Relaxed structures from a DFT study of the reaction O-Ti(OiPr)3* + H2O → O-Ti(OH)(OiPr)2* + iPrOH (co-reactant's ligand exchange; following O-H* + Ti(OiPr)4 → O-Ti(OiPr)3* + iPrOH; the grafted Ti is bonded to one O and one OH of the surface) on hydroxylated anatase TiO2(001), with 4.7 terminal OH per nm²

They can include metastable forms and reference structures, such as a clean host or a free molecule. Learned potentials proposed many of the starting structures, and made any amorphous part.

A slab (C9H34O82Ti37), relaxed in r2SCAN+rVV10 with the first 63 atoms held:
162
Lattice="11.3252 0 0 0 11.3252 0 0 0 30" pbc="T T F"
H 8.209 0.358 6
H 1.219 0.565 6.51
H 5.074 3.08 6.616
O 7.602 0.597 6.709
H 11.316 2.146 6.725
O 0.296 0.587 6.818
O 3.492 0.589 6.821
H 3.692 1.567 6.768
H 7.426 2.144 6.76
O 11.254 3.138 6.788
O 4.137 3.077 6.883
O 7.269 3.125 6.881
O 0.017 5.879 7.621
O 3.733 5.895 7.627
O 7.56 5.909 7.598
O 11.28 9.149 7.622
O 3.805 9.166 7.598
O 7.571 9.197 7.658
Ti 11.31 4.165 8.206
Ti 3.755 10.856 8.22
Ti 7.536 10.867 8.233
Ti 3.772 4.221 8.28
Ti 7.527 4.213 8.252
Ti 11.322 10.812 8.269
Ti -0.001 7.499 8.414
Ti 3.772 7.538 8.405
Ti 7.549 7.511 8.417
O 9.453 11.131 8.65
O 5.666 11.151 8.643
O 1.91 3.917 8.657
O 9.411 4.004 8.693
O 5.644 4.198 8.778
O 5.663 7.532 8.775
O 9.434 7.519 8.785
O 1.884 7.566 8.78
O 1.871 10.9 8.752
O 3.765 3.738 10.233
O 7.541 3.722 10.218
O 11.323 3.737 10.187
O 7.551 11.246 10.197
O 11.315 11.25 10.237
O 3.781 11.277 10.204
O 3.774 7.502 10.328
O 7.546 7.479 10.333
O 11.324 7.494 10.337
Ti 1.874 3.714 10.639
Ti 9.431 3.734 10.633
Ti 5.655 11.305 10.639
Ti 9.438 11.298 10.65
Ti 5.659 3.75 10.664
Ti 1.887 7.501 10.727
Ti 5.658 7.518 10.728
Ti 9.437 7.51 10.728
Ti 1.89 11.271 10.658
O 1.876 1.839 11.058
O 5.665 1.846 11.06
O 9.434 1.844 11.06
O 1.883 5.615 11.093
O 5.657 5.632 11.125
O 9.435 5.617 11.103
O 1.894 9.389 11.119
O 5.66 9.404 11.093
O 9.427 9.398 11.096
O 1.893 11.282 12.633
O 5.661 11.292 12.623
O 9.435 11.296 12.631
O 1.897 3.725 12.671
O 5.651 3.734 12.692
O 9.426 3.734 12.683
O 1.882 7.498 12.698
O 5.652 7.516 12.695
O 9.426 7.521 12.669
Ti 1.881 9.402 13.041
Ti 5.658 9.416 13.031
Ti 9.431 9.419 13.03
Ti 1.889 1.831 13.094
Ti 5.673 1.844 13.098
Ti 9.451 1.86 13.1
Ti 1.874 5.58 13.11
Ti 5.65 5.598 13.127
Ti 9.42 5.607 13.093
O 3.771 9.424 13.434
O 7.544 9.427 13.43
O 11.319 9.44 13.43
O 3.788 1.842 13.527
O 7.556 1.845 13.522
O 0.007 1.874 13.518
O 11.32 5.632 13.522
O 3.756 5.638 13.576
O 7.527 5.623 13.557
O 1.906 1.459 14.999
O 5.679 1.52 15.033
O 9.44 1.58 15.044
O 9.435 6.013 14.992
O 1.885 9.407 14.99
O 5.655 9.373 14.982
O 9.429 9.374 14.982
O 1.842 5.754 15.125
O 5.649 5.778 15.126
Ti 3.769 9.37 15.352
Ti 7.544 9.385 15.353
Ti 11.316 9.426 15.354
Ti 3.782 1.334 15.478
Ti 0.022 1.411 15.515
Ti 7.569 1.37 15.492
Ti 3.769 6.021 15.543
Ti 7.554 6.072 15.527
Ti 11.305 6.093 15.483
O 3.736 7.708 16.133
O 0.032 7.761 16.12
O 7.548 11.021 16.149
O 7.516 7.754 16.162
O 3.796 10.986 16.171
O 11.301 11.028 16.175
O 0.162 2.535 16.823
O 3.76 2.422 16.889
O 7.556 2.492 16.904
H 3.73 3.434 16.852
H 7.812 4.012 16.904
O 7.854 5.017 16.938
O 3.695 4.93 17
O 10.874 5.054 16.962
H 9.907 4.999 17.102
H 6.854 2.545 17.631
H 2.905 4.933 17.653
H 1.985 0.812 18.016
H 1.58 6.9 17.992
H 4.953 2.594 18.182
Ti 0.391 3.588 18.394
H 5.654 3.872 18.638
O 1.701 4.942 18.612
O 5.736 2.911 18.681
H 11.099 0.014 18.827
C 1.628 6.342 18.939
H 8.925 1.537 19.02
C 1.719 0.924 19.074
H 3.786 6.518 19.071
O 1.193 2.23 19.238
H 10.805 6.43 19.209
H 1.07 10.208 19.232
O 10.185 3.844 19.254
C 0.672 11.207 19.429
H 8.184 3.863 19.512
H 3.678 1.584 19.7
C 2.902 6.727 19.675
H 3.454 11.153 19.728
C 0.393 6.661 19.756
C 2.97 0.787 19.923
H 2.893 7.795 19.903
C 8.95 1.929 20.038
C 9.06 3.44 20.019
H 0.384 7.724 20.007
H 8.031 1.628 20.544
H 0.409 11.272 20.487
H 9.803 1.496 20.563
H 2.974 6.17 20.611
H 0.397 6.087 20.686
H 2.714 0.842 20.983
C 9.173 4.039 21.409
H 9.253 5.125 21.356
H 10.058 3.646 21.915
H 8.292 3.783 22.001

A slab (C9H34O82Ti37), relaxed in r2SCAN+rVV10 with the first 63 atoms held:
162
Lattice="11.3252 0 0 0 11.3252 0 0 0 30" pbc="T T F"
H 8.209 0.358 6
H 1.219 0.565 6.51
H 5.074 3.08 6.616
O 7.602 0.597 6.709
H 11.316 2.146 6.725
O 0.296 0.587 6.818
O 3.492 0.589 6.821
H 3.692 1.567 6.768
H 7.426 2.144 6.76
O 11.254 3.138 6.788
O 4.137 3.077 6.883
O 7.269 3.125 6.881
O 0.017 5.879 7.621
O 3.733 5.895 7.627
O 7.56 5.909 7.598
O 11.28 9.149 7.622
O 3.805 9.166 7.598
O 7.571 9.197 7.658
Ti 11.31 4.165 8.206
Ti 3.755 10.856 8.22
Ti 7.536 10.867 8.233
Ti 3.772 4.221 8.28
Ti 7.527 4.213 8.252
Ti 11.322 10.812 8.269
Ti -0.001 7.499 8.414
Ti 3.772 7.538 8.405
Ti 7.549 7.511 8.417
O 9.453 11.131 8.65
O 5.666 11.151 8.643
O 1.91 3.917 8.657
O 9.411 4.004 8.693
O 5.644 4.198 8.778
O 5.663 7.532 8.775
O 9.434 7.519 8.785
O 1.884 7.566 8.78
O 1.871 10.9 8.752
O 3.765 3.738 10.233
O 7.541 3.722 10.218
O 11.323 3.737 10.187
O 7.551 11.246 10.197
O 11.315 11.25 10.237
O 3.781 11.277 10.204
O 3.774 7.502 10.328
O 7.546 7.479 10.333
O 11.324 7.494 10.337
Ti 1.874 3.714 10.639
Ti 9.431 3.734 10.633
Ti 5.655 11.305 10.639
Ti 9.438 11.298 10.65
Ti 5.659 3.75 10.664
Ti 1.887 7.501 10.727
Ti 5.658 7.518 10.728
Ti 9.437 7.51 10.728
Ti 1.89 11.271 10.658
O 1.876 1.839 11.058
O 5.665 1.846 11.06
O 9.434 1.844 11.06
O 1.883 5.615 11.093
O 5.657 5.632 11.125
O 9.435 5.617 11.103
O 1.894 9.389 11.119
O 5.66 9.404 11.093
O 9.427 9.398 11.096
O 1.888 11.283 12.633
O 5.662 11.292 12.622
O 9.433 11.296 12.631
O 1.895 3.725 12.67
O 5.65 3.734 12.693
O 9.427 3.735 12.682
O 1.882 7.498 12.698
O 5.651 7.516 12.695
O 9.428 7.52 12.671
Ti 1.88 9.402 13.041
Ti 5.657 9.416 13.031
Ti 9.43 9.418 13.029
Ti 1.879 1.831 13.096
Ti 5.671 1.844 13.098
Ti 9.447 1.859 13.101
Ti 1.877 5.579 13.11
Ti 5.654 5.598 13.125
Ti 9.422 5.605 13.094
O 3.77 9.43 13.434
O 7.543 9.426 13.43
O 11.318 9.442 13.429
O 3.784 1.843 13.526
O 7.554 1.848 13.523
O 0.002 1.877 13.521
O 11.323 5.634 13.526
O 3.757 5.639 13.573
O 7.531 5.625 13.554
O 1.898 1.46 15
O 5.676 1.512 15.029
O 9.436 1.576 15.045
O 9.439 5.991 14.998
O 1.884 9.403 14.99
O 5.655 9.369 14.981
O 9.428 9.371 14.981
O 1.846 5.743 15.132
O 5.654 5.784 15.119
Ti 3.769 9.374 15.352
Ti 7.544 9.38 15.353
Ti 11.315 9.423 15.352
Ti 3.778 1.337 15.472
Ti 0.015 1.41 15.524
Ti 7.565 1.366 15.494
Ti 3.775 6.027 15.537
Ti 7.557 6.066 15.529
Ti 11.307 6.082 15.486
O 3.736 7.712 16.133
O 0.029 7.752 16.113
O 7.545 11.014 16.148
O 7.522 7.749 16.162
O 3.792 10.989 16.171
O 11.301 11.021 16.176
O 0.143 2.519 16.843
H 3.739 3.453 16.836
O 3.755 2.439 16.868
O 7.535 2.486 16.904
H 7.8 4.006 16.913
O 7.846 5.01 16.939
O 3.735 4.943 16.998
O 10.886 5.042 16.98
H 9.919 4.962 17.11
H 6.821 2.544 17.62
H 2.953 4.975 17.664
H 1.986 0.75 17.947
H 1.601 6.957 17.903
H 4.921 2.619 18.17
Ti 0.505 3.617 18.374
O 1.753 5.025 18.588
O 5.712 2.909 18.674
H 5.654 3.872 18.656
H 11.019 0.317 18.796
C 1.65 6.434 18.868
C 1.757 0.923 19.006
H 3.803 6.655 19.007
O 1.436 2.299 19.145
H 10.824 6.474 19.128
H 0.802 10.335 19.222
C 0.568 0.063 19.396
O 10.4 3.84 19.403
H 3.814 1.27 19.573
H 8.132 2.533 19.59
C 2.911 6.866 19.598
C 0.402 6.76 19.663
H 3.298 10.906 19.681
C 2.986 0.615 19.841
H 2.88 7.94 19.791
H 0.364 7.835 19.854
H 9.401 1.459 20.199
C 8.815 2.353 20.418
H 0.33 0.193 20.455
C 9.735 3.541 20.624
H 0.419 6.242 20.625
H 2.988 6.343 20.554
H 2.767 0.754 20.902
H 9.135 4.431 20.858
H 8.224 2.171 21.318
H 0.046 2.446 21.495
C 10.748 3.309 21.731
H 0.073 4.177 21.854
H 10.234 3.125 22.676

A slab (C9H34O82Ti37), relaxed in r2SCAN+rVV10 with the first 63 atoms held:
162
Lattice="11.3252 0 0 0 11.3252 0 0 0 30" pbc="T T F"
H 8.209 0.358 6
H 1.219 0.565 6.51
H 5.074 3.08 6.616
O 7.602 0.597 6.709
H 11.316 2.146 6.725
O 0.296 0.587 6.818
O 3.492 0.589 6.821
H 3.692 1.567 6.768
H 7.426 2.144 6.76
O 11.254 3.138 6.788
O 4.137 3.077 6.883
O 7.269 3.125 6.881
O 0.017 5.879 7.621
O 3.733 5.895 7.627
O 7.56 5.909 7.598
O 11.28 9.149 7.622
O 3.805 9.166 7.598
O 7.571 9.197 7.658
Ti 11.31 4.165 8.206
Ti 3.755 10.856 8.22
Ti 7.536 10.867 8.233
Ti 3.772 4.221 8.28
Ti 7.527 4.213 8.252
Ti 11.322 10.812 8.269
Ti -0.001 7.499 8.414
Ti 3.772 7.538 8.405
Ti 7.549 7.511 8.417
O 9.453 11.131 8.65
O 5.666 11.151 8.643
O 1.91 3.917 8.657
O 9.411 4.004 8.693
O 5.644 4.198 8.778
O 5.663 7.532 8.775
O 9.434 7.519 8.785
O 1.884 7.566 8.78
O 1.871 10.9 8.752
O 3.765 3.738 10.233
O 7.541 3.722 10.218
O 11.323 3.737 10.187
O 7.551 11.246 10.197
O 11.315 11.25 10.237
O 3.781 11.277 10.204
O 3.774 7.502 10.328
O 7.546 7.479 10.333
O 11.324 7.494 10.337
Ti 1.874 3.714 10.639
Ti 9.431 3.734 10.633
Ti 5.655 11.305 10.639
Ti 9.438 11.298 10.65
Ti 5.659 3.75 10.664
Ti 1.887 7.501 10.727
Ti 5.658 7.518 10.728
Ti 9.437 7.51 10.728
Ti 1.89 11.271 10.658
O 1.876 1.839 11.058
O 5.665 1.846 11.06
O 9.434 1.844 11.06
O 1.883 5.615 11.093
O 5.657 5.632 11.125
O 9.435 5.617 11.103
O 1.894 9.389 11.119
O 5.66 9.404 11.093
O 9.427 9.398 11.096
O 1.906 11.29 12.641
O 5.651 11.281 12.598
O 9.431 11.303 12.635
O 1.877 3.724 12.669
O 5.667 3.731 12.695
O 9.428 3.732 12.677
O 1.879 7.504 12.695
O 5.645 7.519 12.691
O 9.436 7.518 12.686
Ti 1.886 9.405 13.042
Ti 5.652 9.41 13.031
Ti 9.434 9.42 13.029
Ti 1.895 1.84 13.102
Ti 5.663 1.832 13.066
Ti 9.447 1.868 13.099
Ti 1.864 5.586 13.112
Ti 5.646 5.597 13.125
Ti 9.433 5.602 13.115
O 3.771 9.426 13.447
O 7.541 9.429 13.428
O 11.323 9.466 13.424
O 7.558 1.84 13.507
O 0.002 1.864 13.537
O 3.791 1.868 13.514
O 11.314 5.627 13.534
O 3.752 5.617 13.563
O 7.534 5.635 13.559
O 5.683 1.329 14.938
O 1.928 1.524 15.026
O 1.878 9.402 14.996
O 5.661 9.366 14.993
O 9.432 9.412 14.972
O 9.41 1.665 15.084
O 1.845 5.817 15.099
O 5.643 5.842 15.092
O 9.436 5.874 15.06
Ti 7.544 9.393 15.346
Ti 11.319 9.475 15.344
Ti 3.769 9.372 15.37
Ti 3.811 1.333 15.469
Ti 7.55 1.362 15.452
Ti 0.021 1.485 15.52
Ti 3.757 6.035 15.535
Ti 7.538 6.065 15.524
Ti 11.311 6.106 15.53
O 11.287 7.793 16.101
O 7.588 11.023 16.146
O 3.731 7.719 16.159
O 7.587 7.755 16.165
O 3.775 10.982 16.187
O 11.299 11.085 16.159
O 4.098 2.443 16.818
O 7.128 2.526 16.82
O 0.169 2.684 16.757
H 3.967 3.449 16.872
O 3.703 4.914 16.943
H 6.174 2.507 17.031
H 7.487 4.056 17.004
O 7.59 5.05 16.996
O 11.175 5.248 17.152
H 3.003 4.918 17.713
H 10.509 5.759 17.727
H 2.032 0.706 17.807
H 9.153 7.354 18.033
H 8.62 5.934 18.197
H 1.566 6.878 18.327
Ti 0.597 3.633 18.381
O 9.343 6.525 18.49
O 1.968 4.907 18.775
H 4.016 6.631 18.771
H 11.232 0.018 18.851
C 1.889 0.873 18.883
O 1.428 2.2 19.046
H 8.287 2.45 19.114
H 3.935 1.455 19.211
C 1.908 6.284 19.188
H 1.195 10.192 19.226
O 10.489 3.85 19.403
H 3.629 11.049 19.417
C 0.847 11.216 19.389
C 3.224 0.723 19.59
C 3.304 6.734 19.589
H 9.524 1.359 19.76
H 3.279 7.785 19.886
C 8.864 2.194 20.003
H 11.247 6.157 20.065
C 0.932 6.458 20.337
H 3.656 6.142 20.436
H 0.673 0.03 20.458
C 9.683 3.38 20.475
H 0.905 7.507 20.639
H 3.098 0.87 20.665
H 9.012 4.212 20.726
H 8.175 1.873 20.786
H 1.263 5.864 21.192
H 11.263 2.264 21.414
C 10.557 3.054 21.673
H 11.12 3.932 21.989
H 9.941 2.716 22.508

A slab (C9H34O82Ti37), relaxed in r2SCAN+rVV10 with the first 63 atoms held:
162
Lattice="11.3252 0 0 0 11.3252 0 0 0 30" pbc="T T F"
H 8.209 0.358 6
H 1.219 0.565 6.51
H 5.074 3.08 6.616
O 7.602 0.597 6.709
H 11.316 2.146 6.725
O 0.296 0.587 6.818
O 3.492 0.589 6.821
H 3.692 1.567 6.768
H 7.426 2.144 6.76
O 11.254 3.138 6.788
O 4.137 3.077 6.883
O 7.269 3.125 6.881
O 0.017 5.879 7.621
O 3.733 5.895 7.627
O 7.56 5.909 7.598
O 11.28 9.149 7.622
O 3.805 9.166 7.598
O 7.571 9.197 7.658
Ti 11.31 4.165 8.206
Ti 3.755 10.856 8.22
Ti 7.536 10.867 8.233
Ti 3.772 4.221 8.28
Ti 7.527 4.213 8.252
Ti 11.322 10.812 8.269
Ti -0.001 7.499 8.414
Ti 3.772 7.538 8.405
Ti 7.549 7.511 8.417
O 9.453 11.131 8.65
O 5.666 11.151 8.643
O 1.91 3.917 8.657
O 9.411 4.004 8.693
O 5.644 4.198 8.778
O 5.663 7.532 8.775
O 9.434 7.519 8.785
O 1.884 7.566 8.78
O 1.871 10.9 8.752
O 3.765 3.738 10.233
O 7.541 3.722 10.218
O 11.323 3.737 10.187
O 7.551 11.246 10.197
O 11.315 11.25 10.237
O 3.781 11.277 10.204
O 3.774 7.502 10.328
O 7.546 7.479 10.333
O 11.324 7.494 10.337
Ti 1.874 3.714 10.639
Ti 9.431 3.734 10.633
Ti 5.655 11.305 10.639
Ti 9.438 11.298 10.65
Ti 5.659 3.75 10.664
Ti 1.887 7.501 10.727
Ti 5.658 7.518 10.728
Ti 9.437 7.51 10.728
Ti 1.89 11.271 10.658
O 1.876 1.839 11.058
O 5.665 1.846 11.06
O 9.434 1.844 11.06
O 1.883 5.615 11.093
O 5.657 5.632 11.125
O 9.435 5.617 11.103
O 1.894 9.389 11.119
O 5.66 9.404 11.093
O 9.427 9.398 11.096
O 1.889 11.284 12.638
O 5.662 11.29 12.622
O 9.436 11.296 12.632
O 1.893 3.724 12.671
O 5.648 3.732 12.692
O 9.432 3.734 12.682
O 1.884 7.499 12.697
O 5.653 7.515 12.695
O 9.424 7.522 12.666
Ti 1.88 9.403 13.041
Ti 5.658 9.415 13.031
Ti 9.431 9.419 13.03
Ti 1.886 1.834 13.1
Ti 5.67 1.842 13.098
Ti 9.454 1.861 13.101
Ti 1.875 5.58 13.109
Ti 5.65 5.596 13.124
Ti 9.419 5.608 13.089
O 3.771 9.42 13.435
O 7.544 9.418 13.433
O 11.318 9.433 13.431
O 3.783 1.841 13.53
O 7.558 1.847 13.521
O 0.007 1.872 13.526
O 11.319 5.631 13.521
O 3.756 5.63 13.572
O 7.53 5.61 13.551
O 1.906 1.497 15.021
O 5.676 1.501 15.021
O 9.439 1.58 15.048
O 9.434 6.043 14.981
O 1.886 9.415 14.991
O 5.655 9.373 14.983
O 9.428 9.384 14.985
O 1.84 5.766 15.122
O 5.653 5.791 15.115
Ti 3.769 9.369 15.352
Ti 7.545 9.373 15.356
Ti 11.316 9.428 15.356
Ti 3.783 1.339 15.487
Ti 0.018 1.42 15.535
Ti 7.571 1.358 15.485
Ti 3.771 6.018 15.537
Ti 7.554 6.059 15.521
Ti 11.3 6.1 15.475
O 3.736 7.711 16.133
O 0.033 7.766 16.127
O 7.517 7.75 16.166
O 3.803 10.989 16.179
O 7.533 11.015 16.161
O 11.308 11.029 16.177
O 3.832 2.384 16.932
O 7.508 2.449 16.927
O 0.119 2.514 16.869
H 3.855 3.394 16.946
O 7.861 4.968 16.891
O 10.849 5.033 16.929
H 7.707 3.974 16.958
O 3.714 4.91 16.967
H 9.879 4.942 17.038
H 2.933 4.938 17.626
H 6.897 2.11 17.656
H 1.687 6.967 17.917
H 1.854 0.74 18.101
H 4.978 1.767 18.123
Ti 0.428 3.651 18.385
H 5.792 0.51 18.487
O 5.78 1.466 18.606
O 1.71 5.017 18.561
H 10.774 0.487 18.755
C 1.672 6.421 18.871
H 10.843 6.58 19.04
C 1.53 0.937 19.132
H 3.825 6.499 19.101
O 1.285 2.328 19.236
H 0.426 10.415 19.214
C 0.257 0.152 19.406
O 10.303 3.967 19.356
H 7.694 3.64 19.462
C 0.411 6.795 19.625
C 2.926 6.767 19.656
H 3.535 1.17 19.901
H 8.476 2.122 19.934
H 2.955 7.84 19.859
H 0.427 7.862 19.854
H 2.911 10.837 19.973
C 2.649 0.566 20.089
C 8.252 3.142 20.254
H 11.278 0.269 20.448
C 9.537 3.892 20.547
H 0.357 6.243 20.567
H 2.93 6.232 20.609
H 9.297 4.929 20.817
H 2.33 0.732 21.121
H 7.622 3.097 21.144
H 10.603 2.229 21.406
C 10.352 3.26 21.66
H 11.283 3.806 21.821
H 9.78 3.261 22.59

A slab (C9H32O81Ti37), relaxed in r2SCAN+rVV10 with the first 63 atoms held:
159
Lattice="11.3252 0 0 0 11.3252 0 0 0 30" pbc="T T F"
H 8.209 0.358 6
H 1.219 0.565 6.51
H 5.074 3.08 6.616
O 7.602 0.597 6.709
H 11.316 2.146 6.725
O 0.296 0.587 6.818
O 3.492 0.589 6.821
H 3.692 1.567 6.768
H 7.426 2.144 6.76
O 11.254 3.138 6.788
O 4.137 3.077 6.883
O 7.269 3.125 6.881
O 0.017 5.879 7.621
O 3.733 5.895 7.627
O 7.56 5.909 7.598
O 11.28 9.149 7.622
O 3.805 9.166 7.598
O 7.571 9.197 7.658
Ti 11.31 4.165 8.206
Ti 3.755 10.856 8.22
Ti 7.536 10.867 8.233
Ti 3.772 4.221 8.28
Ti 7.527 4.213 8.252
Ti 11.322 10.812 8.269
Ti -0.001 7.499 8.414
Ti 3.772 7.538 8.405
Ti 7.549 7.511 8.417
O 9.453 11.131 8.65
O 5.666 11.151 8.643
O 1.91 3.917 8.657
O 9.411 4.004 8.693
O 5.644 4.198 8.778
O 5.663 7.532 8.775
O 9.434 7.519 8.785
O 1.884 7.566 8.78
O 1.871 10.9 8.752
O 3.765 3.738 10.233
O 7.541 3.722 10.218
O 11.323 3.737 10.187
O 7.551 11.246 10.197
O 11.315 11.25 10.237
O 3.781 11.277 10.204
O 3.774 7.502 10.328
O 7.546 7.479 10.333
O 11.324 7.494 10.337
Ti 1.874 3.714 10.639
Ti 9.431 3.734 10.633
Ti 5.655 11.305 10.639
Ti 9.438 11.298 10.65
Ti 5.659 3.75 10.664
Ti 1.887 7.501 10.727
Ti 5.658 7.518 10.728
Ti 9.437 7.51 10.728
Ti 1.89 11.271 10.658
O 1.876 1.839 11.058
O 5.665 1.846 11.06
O 9.434 1.844 11.06
O 1.883 5.615 11.093
O 5.657 5.632 11.125
O 9.435 5.617 11.103
O 1.894 9.389 11.119
O 5.66 9.404 11.093
O 9.427 9.398 11.096
O 1.895 11.29 12.644
O 5.655 11.282 12.598
O 9.434 11.302 12.64
O 1.88 3.724 12.671
O 5.656 3.73 12.694
O 9.435 3.734 12.681
O 1.886 7.499 12.698
O 5.652 7.514 12.698
O 9.426 7.522 12.667
Ti 1.885 9.405 13.043
Ti 5.656 9.409 13.034
Ti 9.431 9.422 13.03
Ti 1.886 1.839 13.109
Ti 5.661 1.826 13.072
Ti 9.452 1.87 13.104
Ti 1.877 5.583 13.114
Ti 5.653 5.59 13.127
Ti 9.423 5.614 13.093
O 3.773 9.429 13.439
O 7.543 9.425 13.433
O 11.32 9.439 13.426
O 7.555 1.838 13.51
O 3.783 1.861 13.52
O 11.323 1.855 13.541
O 11.32 5.634 13.527
O 3.758 5.628 13.575
O 7.533 5.615 13.554
O 5.678 1.333 14.944
O 1.916 1.553 15.041
O 9.438 6.038 14.987
O 1.882 9.411 14.989
O 5.657 9.4 14.989
O 9.433 9.367 14.978
O 9.41 1.673 15.089
O 1.842 5.771 15.125
O 5.659 5.777 15.123
Ti 11.317 9.437 15.349
Ti 3.77 9.387 15.362
Ti 7.546 9.384 15.356
Ti 3.805 1.349 15.478
Ti 0.013 1.445 15.543
Ti 7.546 1.361 15.455
Ti 3.773 6.029 15.544
Ti 7.558 6.064 15.526
Ti 11.301 6.103 15.485
O 3.742 7.72 16.132
O 0.032 7.772 16.12
O 7.598 11.025 16.144
O 7.517 7.752 16.159
O 3.76 10.997 16.186
O 11.294 11.049 16.159
O 4.1 2.465 16.822
O 7.125 2.531 16.82
O 0.127 2.532 16.88
H 3.958 3.466 16.906
O 7.888 4.982 16.911
H 6.169 2.54 17.026
H 7.622 4.018 16.951
O 3.708 4.944 16.989
O 10.858 5.049 16.958
H 9.888 4.935 17.055
H 2.932 4.984 17.661
H 2.019 0.878 17.878
H 1.605 7.027 17.905
Ti 0.486 3.673 18.381
O 1.724 5.085 18.567
H 11.191 0.259 18.922
C 1.638 6.491 18.863
C 1.88 1.034 18.956
H 3.792 6.664 19.033
O 1.46 2.375 19.137
H 10.809 6.551 19.094
H 8.053 2.664 19.249
H 1.111 10.372 19.241
H 3.945 1.541 19.283
C 0.807 0.077 19.443
O 10.374 3.871 19.402
H 3.578 11.147 19.484
C 0.383 6.816 19.649
C 2.897 6.896 19.612
C 3.208 0.834 19.661
H 2.885 7.971 19.806
H 9.223 1.48 19.853
H 0.353 7.886 19.863
C 8.649 2.373 20.113
H 0.651 0.185 20.519
C 9.586 3.494 20.521
H 0.38 6.274 20.598
H 2.951 6.369 20.567
H 3.09 0.982 20.737
H 8.997 4.383 20.784
H 7.976 2.124 20.936
H 11.098 2.256 21.419
C 10.485 3.119 21.684
H 11.149 3.944 21.944
H 9.884 2.867 22.56

A slab (C6H26O81Ti37), relaxed in r2SCAN+rVV10 with the first 63 atoms held:
150
Lattice="11.3252 0 0 0 11.3252 0 0 0 30" pbc="T T F"
H 8.209 0.358 6
H 1.219 0.565 6.51
H 5.074 3.08 6.616
O 7.602 0.597 6.709
H 11.316 2.146 6.725
O 0.296 0.587 6.818
O 3.492 0.589 6.821
H 3.692 1.567 6.768
H 7.426 2.144 6.76
O 11.254 3.138 6.788
O 4.137 3.077 6.883
O 7.269 3.125 6.881
O 0.017 5.879 7.621
O 3.733 5.895 7.627
O 7.56 5.909 7.598
O 11.28 9.149 7.622
O 3.805 9.166 7.598
O 7.571 9.197 7.658
Ti 11.31 4.165 8.206
Ti 3.755 10.856 8.22
Ti 7.536 10.867 8.233
Ti 3.772 4.221 8.28
Ti 7.527 4.213 8.252
Ti 11.322 10.812 8.269
Ti -0.001 7.499 8.414
Ti 3.772 7.538 8.405
Ti 7.549 7.511 8.417
O 9.453 11.131 8.65
O 5.666 11.151 8.643
O 1.91 3.917 8.657
O 9.411 4.004 8.693
O 5.644 4.198 8.778
O 5.663 7.532 8.775
O 9.434 7.519 8.785
O 1.884 7.566 8.78
O 1.871 10.9 8.752
O 3.765 3.738 10.233
O 7.541 3.722 10.218
O 11.323 3.737 10.187
O 7.551 11.246 10.197
O 11.315 11.25 10.237
O 3.781 11.277 10.204
O 3.774 7.502 10.328
O 7.546 7.479 10.333
O 11.324 7.494 10.337
Ti 1.874 3.714 10.639
Ti 9.431 3.734 10.633
Ti 5.655 11.305 10.639
Ti 9.438 11.298 10.65
Ti 5.659 3.75 10.664
Ti 1.887 7.501 10.727
Ti 5.658 7.518 10.728
Ti 9.437 7.51 10.728
Ti 1.89 11.271 10.658
O 1.876 1.839 11.058
O 5.665 1.846 11.06
O 9.434 1.844 11.06
O 1.883 5.615 11.093
O 5.657 5.632 11.125
O 9.435 5.617 11.103
O 1.894 9.389 11.119
O 5.66 9.404 11.093
O 9.427 9.398 11.096
O 1.896 11.289 12.642
O 5.654 11.284 12.603
O 9.433 11.299 12.639
O 1.881 3.724 12.671
O 5.656 3.731 12.693
O 9.435 3.734 12.681
O 1.887 7.498 12.7
O 5.654 7.515 12.698
O 9.428 7.522 12.666
Ti 1.887 9.405 13.043
Ti 5.657 9.41 13.033
Ti 9.434 9.421 13.03
Ti 1.889 1.838 13.105
Ti 5.659 1.83 13.075
Ti 9.445 1.87 13.099
Ti 1.88 5.582 13.117
Ti 5.653 5.592 13.129
Ti 9.428 5.615 13.094
O 3.774 9.427 13.438
O 7.545 9.423 13.432
O 11.321 9.436 13.427
O 7.552 1.837 13.507
O 3.782 1.86 13.522
O 11.321 1.851 13.531
O 11.323 5.632 13.533
O 3.76 5.628 13.577
O 7.537 5.614 13.555
O 5.677 1.375 14.961
O 1.909 1.539 15.033
O 9.444 6.048 14.989
O 1.884 9.428 14.987
O 5.659 9.402 14.987
O 9.436 9.357 14.98
O 9.408 1.661 15.077
O 1.845 5.758 15.131
O 5.66 5.788 15.12
Ti 3.771 9.396 15.361
Ti 7.547 9.381 15.354
Ti 11.321 9.43 15.351
Ti 0.008 1.432 15.519
Ti 3.797 1.361 15.485
Ti 7.546 1.362 15.459
Ti 7.56 6.068 15.523
Ti 11.305 6.1 15.495
Ti 3.777 6.039 15.55
O 3.731 7.732 16.13
O 0.063 7.767 16.128
O 7.594 11.025 16.138
O 7.516 7.754 16.161
O 3.767 11.006 16.186
O 11.288 11.045 16.157
O 0.106 2.548 16.837
O 4.038 2.474 16.837
O 7.178 2.517 16.855
H 3.934 3.479 16.925
O 7.891 4.985 16.904
H 7.652 4.015 16.954
O 3.735 4.975 17.007
O 10.838 5.088 16.997
H 6.235 2.527 17.099
H 9.866 4.992 17.099
H 2.962 5.05 17.677
H 1.933 0.8 17.917
Ti 0.446 3.636 18.354
O 1.713 5.057 18.538
H 1.334 5.942 18.51
H 11.097 0.242 18.959
C 1.796 0.989 18.99
O 1.391 2.343 19.127
H 3.863 1.486 19.311
H 7.696 3.528 19.441
O 10.305 3.796 19.355
H 0.988 10.359 19.39
C 0.698 0.08 19.512
H 3.481 11.097 19.537
C 3.121 0.79 19.7
H 9.566 2.006 20.018
C 9.594 3.053 20.346
C 8.18 3.597 20.415
H 0.52 0.268 20.573
H 8.195 4.645 20.719
H 3.005 0.954 20.774
H 7.591 3.03 21.138
H 0.03 2.782 21.559
C 10.333 3.149 21.666
H 10.367 4.188 22.001
H 9.826 2.554 22.428
